Relaxed surfaces of V8GaC4 (C2/m)

Miller indices refer to the conventional cell with roughly a = 13.8 Å, b = 2.9 Å, c = 9.5 Å, beta = 128.9°. A slab's termination, or an adsorbate's site, needn't be the most stable one. Unless it was free, the lattice is the bulk crystal's, which may come from another functional.

A (20-3) slab with OH added as an adsorbate (C36Ga9HOV72), relaxed in RPBE with the first 60 atoms held:
119
Lattice="8.7016 0 0 -1.4503 16.6094 0 0 0 23.9497" pbc="T T F"
V 0 6.635 6.173
V 2.901 6.635 6.173
V 5.801 6.635 6.173
V 1.45 8.926 6.751
V 4.351 8.926 6.751
V 7.251 8.926 6.751
C 1.45 12.889 7.01
C 4.351 12.889 7.01
C 7.251 12.889 7.01
V 0 11.513 7.208
V 2.901 11.513 7.208
V 5.801 11.513 7.208
V 0 14.239 7.278
V 2.901 14.239 7.278
V 5.801 14.239 7.278
C 1.45 7.044 7.402
C 4.351 7.044 7.402
C 7.251 7.044 7.402
Ga -1.45 16.601 7.683
Ga 1.45 16.601 7.683
Ga 4.351 16.601 7.683
C 0 3.743 7.872
C 2.901 3.743 7.872
C 5.801 3.743 7.872
C 0 9.569 7.943
C 2.901 9.569 7.943
C 5.801 9.569 7.943
V 1.45 2.403 8.146
V 4.351 2.403 8.146
V 7.251 2.403 8.146
V 1.45 5.106 8.052
V 4.351 5.106 8.052
V 7.251 5.106 8.052
V 0 7.611 8.708
V 2.901 7.611 8.708
V 5.801 7.611 8.708
V 1.45 12.729 9.18
V 4.351 12.729 9.18
V 7.251 12.729 9.18
V 1.45 10.081 9.269
V 4.351 10.081 9.269
V 7.251 10.081 9.269
V 0 15.138 9.693
V 2.901 15.138 9.693
V 5.801 15.138 9.693
C 1.45 2.445 10.142
C 4.351 2.445 10.142
C 7.251 2.445 10.142
V 0 3.846 10.08
V 2.901 3.846 10.08
V 5.801 3.846 10.08
V 0 1.024 10.203
V 2.901 1.024 10.203
V 5.801 1.024 10.203
C 0 13.277 10.492
C 2.901 13.277 10.492
C 5.801 13.277 10.492
Ga 1.45 6.217 10.725
Ga 4.351 6.217 10.725
Ga 7.251 6.217 10.725
C 1.45 15.767 10.957
C 4.351 15.766 10.956
C 7.251 15.767 10.957
V -0.001 11.41 11.245
V 2.902 11.41 11.245
V 5.801 11.411 11.247
C 1.45 9.99 11.302
C 4.354 9.991 11.308
C 7.248 9.991 11.308
V -0.002 8.59 11.362
V 2.903 8.59 11.362
V 5.801 8.587 11.374
V 1.45 13.904 11.756
V 4.351 13.905 11.757
V 7.251 13.905 11.756
V 1.45 2.353 12.178
V 4.356 2.354 12.182
V 7.247 2.354 12.182
V 0 16.313 12.269
V 2.901 16.313 12.268
V 5.8 16.313 12.268
V -0.029 4.828 12.763
V 2.929 4.828 12.762
V 5.801 4.828 12.755
V 1.45 7.322 13.336
V 1.45 10.031 13.293
V 4.352 10.024 13.301
V 7.25 10.024 13.301
V 4.341 7.317 13.422
V 7.261 7.317 13.422
C -0.005 2.864 13.499
C 2.906 2.864 13.499
C 5.801 2.868 13.515
C 0.005 8.686 13.566
C 2.896 8.686 13.566
C 5.801 8.68 13.583
Ga -0.001 12.439 13.767
Ga 2.902 12.439 13.767
Ga 5.801 12.439 13.765
C 1.45 5.379 14.009
C 4.349 5.392 14.087
C 7.253 5.392 14.088
V 0.001 0.92 14.242
V 2.9 0.92 14.243
V 5.801 0.919 14.243
V 1.452 14.802 14.172
V 4.351 14.801 14.17
V 7.25 14.802 14.172
C 0 16.151 14.438
C 2.9 16.153 14.438
C 5.802 16.153 14.438
V 1.45 3.49 14.676
V 4.345 3.505 14.707
V 7.258 3.505 14.708
V 0.084 5.814 15.346
V 2.817 5.814 15.346
V 5.801 5.761 15.312
O 1.451 6.409 16.714
H 1.451 7.326 17.038

A (20-3) slab with OH added as an adsorbate (C36Ga9HOV72), relaxed in RPBE with the first 60 atoms held:
119
Lattice="8.7016 0 0 -1.4503 16.6094 0 0 0 23.9497" pbc="T T F"
V 0 6.635 6.173
V 2.901 6.635 6.173
V 5.801 6.635 6.173
V 1.45 8.926 6.751
V 4.351 8.926 6.751
V 7.251 8.926 6.751
C 1.45 12.889 7.01
C 4.351 12.889 7.01
C 7.251 12.889 7.01
V 0 11.513 7.208
V 2.901 11.513 7.208
V 5.801 11.513 7.208
V 0 14.239 7.278
V 2.901 14.239 7.278
V 5.801 14.239 7.278
C 1.45 7.044 7.402
C 4.351 7.044 7.402
C 7.251 7.044 7.402
Ga -1.45 16.601 7.683
Ga 1.45 16.601 7.683
Ga 4.351 16.601 7.683
C 0 3.743 7.872
C 2.901 3.743 7.872
C 5.801 3.743 7.872
C 0 9.569 7.943
C 2.901 9.569 7.943
C 5.801 9.569 7.943
V 1.45 2.403 8.146
V 4.351 2.403 8.146
V 7.251 2.403 8.146
V 1.45 5.106 8.052
V 4.351 5.106 8.052
V 7.251 5.106 8.052
V 0 7.611 8.708
V 2.901 7.611 8.708
V 5.801 7.611 8.708
V 1.45 12.729 9.18
V 4.351 12.729 9.18
V 7.251 12.729 9.18
V 1.45 10.081 9.269
V 4.351 10.081 9.269
V 7.251 10.081 9.269
V 0 15.138 9.693
V 2.901 15.138 9.693
V 5.801 15.138 9.693
C 1.45 2.445 10.142
C 4.351 2.445 10.142
C 7.251 2.445 10.142
V 0 3.846 10.08
V 2.901 3.846 10.08
V 5.801 3.846 10.08
V 0 1.024 10.203
V 2.901 1.024 10.203
V 5.801 1.024 10.203
C 0 13.277 10.492
C 2.901 13.277 10.492
C 5.801 13.277 10.492
Ga 1.45 6.217 10.725
Ga 4.351 6.217 10.725
Ga 7.251 6.217 10.725
C 1.451 15.767 10.958
C 4.351 15.766 10.957
C 7.251 15.767 10.957
V -0.001 11.41 11.246
V 2.902 11.41 11.246
V 5.801 11.411 11.247
C 1.45 9.992 11.304
C 4.353 9.991 11.309
C 7.249 9.991 11.308
V -0.001 8.591 11.362
V 2.902 8.591 11.362
V 5.801 8.588 11.37
V 1.45 13.905 11.756
V 4.351 13.905 11.757
V 7.251 13.905 11.756
V 1.45 2.352 12.177
V 4.358 2.354 12.184
V 7.244 2.354 12.184
V 0 16.312 12.269
V 2.902 16.314 12.269
V 5.8 16.314 12.269
V -0.028 4.83 12.761
V 2.928 4.83 12.761
V 5.801 4.822 12.753
V 1.451 10.025 13.297
V 4.352 10.02 13.301
V 7.251 10.02 13.301
V 1.451 7.316 13.35
V 4.342 7.313 13.407
V 7.261 7.313 13.407
C -0.007 2.864 13.496
C 2.907 2.864 13.496
C 5.801 2.868 13.524
C 0.004 8.681 13.565
C 2.897 8.681 13.565
C 5.801 8.675 13.58
Ga -0.001 12.437 13.766
Ga 2.902 12.437 13.766
Ga 5.801 12.438 13.765
C 1.45 5.371 14.012
C 4.349 5.391 14.086
C 7.253 5.391 14.085
V 0.002 0.92 14.241
V 2.899 0.92 14.242
V 5.801 0.919 14.244
V 1.452 14.802 14.172
V 4.351 14.801 14.172
V 7.25 14.801 14.172
C 0 16.151 14.437
C 2.9 16.153 14.439
C 5.802 16.153 14.439
V 1.45 3.48 14.672
V 4.339 3.509 14.711
V 7.263 3.51 14.711
V 0.083 5.811 15.344
V 2.817 5.811 15.344
V 5.801 5.796 15.296
O 1.45 6.251 16.771
H 1.447 5.749 17.603
